Relaxed crystal structures

Li2PdP (R3m), relaxed in r2SCAN:
{"group": "R3m", "cell": {"a": 4.063, "c": 12.398}, "sites": [["Li", "3a", 0, 0, 0], ["Li", "3a", 0, 0, 0.2216], ["Pd", "3a", 0, 0, 0.4447], ["P", "3a", 0, 0, 0.782]]}

Li2PtP (P-6m2), relaxed in r2SCAN:
{"group": "P-6m2", "cell": {"a": 4.024, "c": 8.4}, "sites": [["Li", "2i", "2/3", "1/3", 0.1648], ["Li", "2h", "1/3", "2/3", 0.3301], ["Pt", "1a", 0, 0, 0], ["Pt", "1f", "2/3", "1/3", 0.5], ["P", "1c", "1/3", "2/3", 0], ["P", "1b", 0, 0, 0.5]]}

Li2PtP (R-3m), relaxed in r2SCAN:
{"group": "R-3m", "cell": {"a": 4.032, "c": 24.928}, "sites": [["Li", "6c", 0, 0, 0.3064], ["Li", "6c", 0, 0, 0.194], ["Pt", "6c", 0, 0, 0.0835], ["P", "6c", 0, 0, 0.4152]]}

Li2PtP (P3m1), relaxed in r2SCAN:
{"group": "P3m1", "cell": {"a": 4.033, "c": 12.45}, "sites": [["Li", "1c", "2/3", "1/3", 0.112], ["Li", "1c", "2/3", "1/3", 0.8876], ["Li", "1a", 0, 0, 0.2222], ["Li", "1a", 0, 0, 0.4454], ["Li", "1b", "1/3", "2/3", 0.5535], ["Li", "1b", "1/3", "2/3", 0.7769], ["Pt", "1a", 0, 0, 0.0013], ["Pt", "1c", "2/3", "1/3", 0.3339], ["Pt", "1c", "2/3", "1/3", 0.6658], ["P", "1b", "1/3", "2/3", 0.9964], ["P", "1b", "1/3", "2/3", 0.3358], ["P", "1a", 0, 0, 0.6632]]}

Li2PtP (P63/mmc), relaxed in PBEsol:
{"group": "P6_3/mmc", "cell": {"a": 4.026, "c": 8.082}, "sites": [["Li", "4f", "1/3", "2/3", 0.5796], ["Pt", "2b", 0, 0, 0.25], ["P", "2c", "1/3", "2/3", 0.25]]}

Li2PtP (R-3m), relaxed in r2SCAN:
{"group": "R-3m", "cell": {"a": 4.02, "c": 50.685}, "sites": [["Li", "6c", 0, 0, 0.3474], ["Li", "6c", 0, 0, 0.4031], ["Li", "6c", 0, 0, 0.2357], ["Li", "6c", 0, 0, 0.1802], ["Pt", "6c", 0, 0, 0.2914], ["Pt", "6c", 0, 0, 0.1258], ["P", "6c", 0, 0, 0.0418], ["P", "6c", 0, 0, 0.4573]]}

Na2PtP (Cmcm), relaxed in PBEsol:
{"group": "Cmcm", "cell": {"a": 8.67, "b": 6.698, "c": 5.49}, "sites": [["Na", "8g", 0.1783, 0.6522, 0.25], ["Pt", "4a", 0, 0, 0], ["P", "4c", 0, 0.2762, 0.25]]}

Na2PtP (R3m), relaxed in r2SCAN:
{"group": "R3m", "cell": {"a": 4.163, "c": 15.218}, "sites": [["Na", "3a", 0, 0, 0], ["Na", "3a", 0, 0, 0.222], ["Pt", "3a", 0, 0, 0.4424], ["P", "3a", 0, 0, 0.7799]]}

Na2MgP (P4/nmm), relaxed in PBEsol:
{"group": "P4/nmm", "origin": 1, "cell": {"a": 4.287, "c": 21.679}, "sites": [["Na", "2c", 0, 0.5, 0.0414], ["Na", "2c", 0, 0.5, 0.7238], ["Na", "2c", 0, 0.5, 0.364], ["Na", "2c", 0, 0.5, 0.5441], ["Mg", "4f", 0, 0, 0.1591], ["P", "2c", 0, 0.5, 0.2271], ["P", "2c", 0, 0.5, 0.9083]]}

Na2MgP (P4/nmm), relaxed in r2SCAN:
{"group": "P4/nmm", "origin": 1, "cell": {"a": 4.312, "c": 21.717}, "sites": [["Na", "2c", 0, 0.5, 0.0411], ["Na", "2c", 0, 0.5, 0.7237], ["Na", "2c", 0, 0.5, 0.3634], ["Na", "2c", 0, 0.5, 0.5428], ["Mg", "4f", 0, 0, 0.159], ["P", "2c", 0, 0.5, 0.226], ["P", "2c", 0, 0.5, 0.9077]]}

Na2MgP (P4/nmm), relaxed in PBEsol:
{"group": "P4/nmm", "origin": 1, "cell": {"a": 4.277, "c": 10.902}, "sites": [["Na", "2c", 0, 0.5, 0.7664], ["Na", "2c", 0, 0.5, 0.4073], ["Mg", "2a", 0, 0, 0], ["P", "2c", 0, 0.5, 0.1355]]}
